Relaxed surfaces of ThCo2 (I41/amd)

Miller indices refer to the conventional cell with roughly a = 4.0 Å, c = 13.4 Å. A slab's termination, or an adsorbate's site, needn't be the most stable one. Unless it was free, the lattice is the bulk crystal's, which may come from another functional.

A (112) slab (32 Co and 16 Th atoms), relaxed in r2SCAN:
48
Lattice="9.4401 0 0 -2.5108 8.9658 0 0 0 24.4382" pbc="T T F"
Co 7.608 1.301 8.145
Co 1.633 5.784 8.145
Co 3.889 2.357 8.158
Co 7.353 6.84 8.158
Th 0.889 2.826 8.316
Th 6.416 3.908 8.302
Th 4.353 7.309 8.316
Th 0.44 8.391 8.302
Co 0.007 0.146 8.746
Co 3.472 4.629 8.746
Co 5.468 0.887 8.764
Co -0.507 5.37 8.764
Co 1.386 0.664 10.416
Co 4.851 5.147 10.416
Co -0.875 4.006 10.511
Co 2.59 8.489 10.511
Th 3.831 2.327 10.838
Th 7.296 6.81 10.838
Th 7.732 1.159 10.879
Th 1.757 5.642 10.879
Co 0.867 2.871 11.338
Co 6.447 3.824 11.313
Co 4.332 7.354 11.338
Co 0.472 8.307 11.313
Co 5.971 2.541 13.125
Co 2.111 3.494 13.1
Co -0.005 7.024 13.125
Co 5.575 7.977 13.1
Th 1.221 0.723 13.559
Th -0.853 4.038 13.6
Th 4.686 5.206 13.559
Th 2.612 8.521 13.6
Co 3.853 2.359 13.927
Co 7.317 6.842 13.927
Co 7.567 1.218 14.022
Co 1.592 5.701 14.022
Co 3.485 0.995 15.675
Co 8.946 1.736 15.692
Co 6.95 5.478 15.675
Co 2.971 6.219 15.692
Th 6.002 2.457 16.136
Th 2.089 3.539 16.122
Th 0.027 6.94 16.136
Th 5.554 8.022 16.122
Co 1.345 0.581 16.294
Co -0.911 4.008 16.28
Co 4.81 5.064 16.294
Co 2.554 8.491 16.28

A (110) slab (32 Co and 16 Th atoms), relaxed in r2SCAN:
48
Lattice="7.5089 0 0 -3.1565 10.4622 0 0 0 25.6471" pbc="T T F"
Th 4.859 2.464 8.023
Th -0.474 7.695 8.023
Co 2.756 0.179 8.128
Co 4.932 5.41 8.128
Co -0.506 4.681 8.207
Co 1.67 9.913 8.207
Th 2.211 5.069 9.245
Th 4.388 10.3 9.245
Co 2.172 2.173 9.298
Co 0.001 2.79 9.34
Co 4.348 7.404 9.298
Co 2.177 8.022 9.34
Co 3.817 2.862 10.649
Co -1.516 8.093 10.649
Co 5.91 1.93 10.708
Th 5.893 5.077 10.678
Co 0.578 7.161 10.708
Th 0.56 10.308 10.678
Co 6.433 0.251 12.142
Th 1.123 2.42 12.074
Co 3.212 4.704 12.143
Co 1.1 5.482 12.142
Th 3.3 7.651 12.074
Co -2.12 9.935 12.143
Co 2.708 0.14 13.504
Co -0.513 4.593 13.505
Co 4.884 5.371 13.504
Co 1.663 9.824 13.505
Th 4.797 2.424 13.573
Th -0.536 7.655 13.573
Co 0.01 2.914 14.939
Co 2.186 8.145 14.939
Co 2.103 1.982 14.999
Th 2.203 4.998 14.969
Co 4.279 7.213 14.999
Th 4.379 10.229 14.969
Co 5.919 2.053 16.307
Co 3.748 2.671 16.349
Co 0.586 7.284 16.307
Co -1.584 7.902 16.349
Th 5.885 5.006 16.402
Th 0.552 10.237 16.402
Co 6.426 0.162 17.44
Co 1.094 5.393 17.44
Co 3.164 4.665 17.519
Co -2.169 9.896 17.519
Th 1.061 2.38 17.624
Th 3.237 7.611 17.624

A (101) slab (16 Co and 8 Th atoms), relaxed in r2SCAN:
24
Lattice="4.0454 0 0 -2.0227 7.2314 0 0 0 29.8858" pbc="T T F"
Th 0 4.807 8.033
Co 2.023 2.692 8.574
Co 2.023 0.423 9.114
Co 2.023 6.592 9.256
Co 2.023 4.431 9.945
Th 0 2.166 10.646
Th 0 6.099 11.582
Co 2.023 3.865 12.36
Co 2.023 1.679 12.948
Co 0 0.594 13.176
Co 2.023 5.631 13.744
Th 0 3.433 14.44
Th 2.023 0.003 15.446
Co 2.023 5.036 16.142
Co 2.023 2.842 16.71
Co 0 1.757 16.938
Co 2.023 6.803 17.526
Th 0 4.568 18.304
Th 2.023 1.269 19.24
Co 2.023 6.237 19.941
Co 2.023 4.075 20.629
Co 0 3.013 20.772
Co 0 0.744 21.312
Th 0 5.86 21.852

A (105) slab (24 Co and 12 Th atoms), relaxed in r2SCAN:
36
Lattice="4.0454 0 0 2.0227 12.1599 0 0 0 27.7766" pbc="T T F"
Th 4.045 6.126 8.025
Co 2.023 3.957 8.068
Co 2.023 8.323 8.305
Co 2.023 10.703 8.367
Th 2.023 0.824 8.586
Co 4.045 3.11 8.678
Co 2.023 7.022 10.074
Th 4.045 9.42 10.084
Co 4.045 1.817 10.513
Co 2.023 11.773 10.5
Th 2.023 4.076 10.778
Co 4.045 6.37 10.968
Co 2.023 10.38 12.281
Th 2.023 0.524 12.476
Co 4.045 2.783 12.805
Co 4.045 5.033 12.784
Th 2.023 7.358 13.068
Co 4.045 9.668 13.12
Co 4.045 1.481 14.655
Th 2.023 3.791 14.709
Co 4.045 6.117 14.993
Co 4.045 8.367 14.971
Th 2.023 10.626 15.298
Co 2.023 0.77 15.494
Co 4.045 4.78 16.81
Th 2.023 7.074 16.999
Co 4.045 9.332 17.263
Co 4.045 11.536 17.273
Th 4.045 1.728 17.694
Co 2.023 4.127 17.704
Co 4.045 8.042 19.099
Th 2.023 10.33 19.19
Co 2.023 0.444 19.405
Co 2.023 2.824 19.472
Co 2.023 7.195 19.709
Th 4.045 5.024 19.751
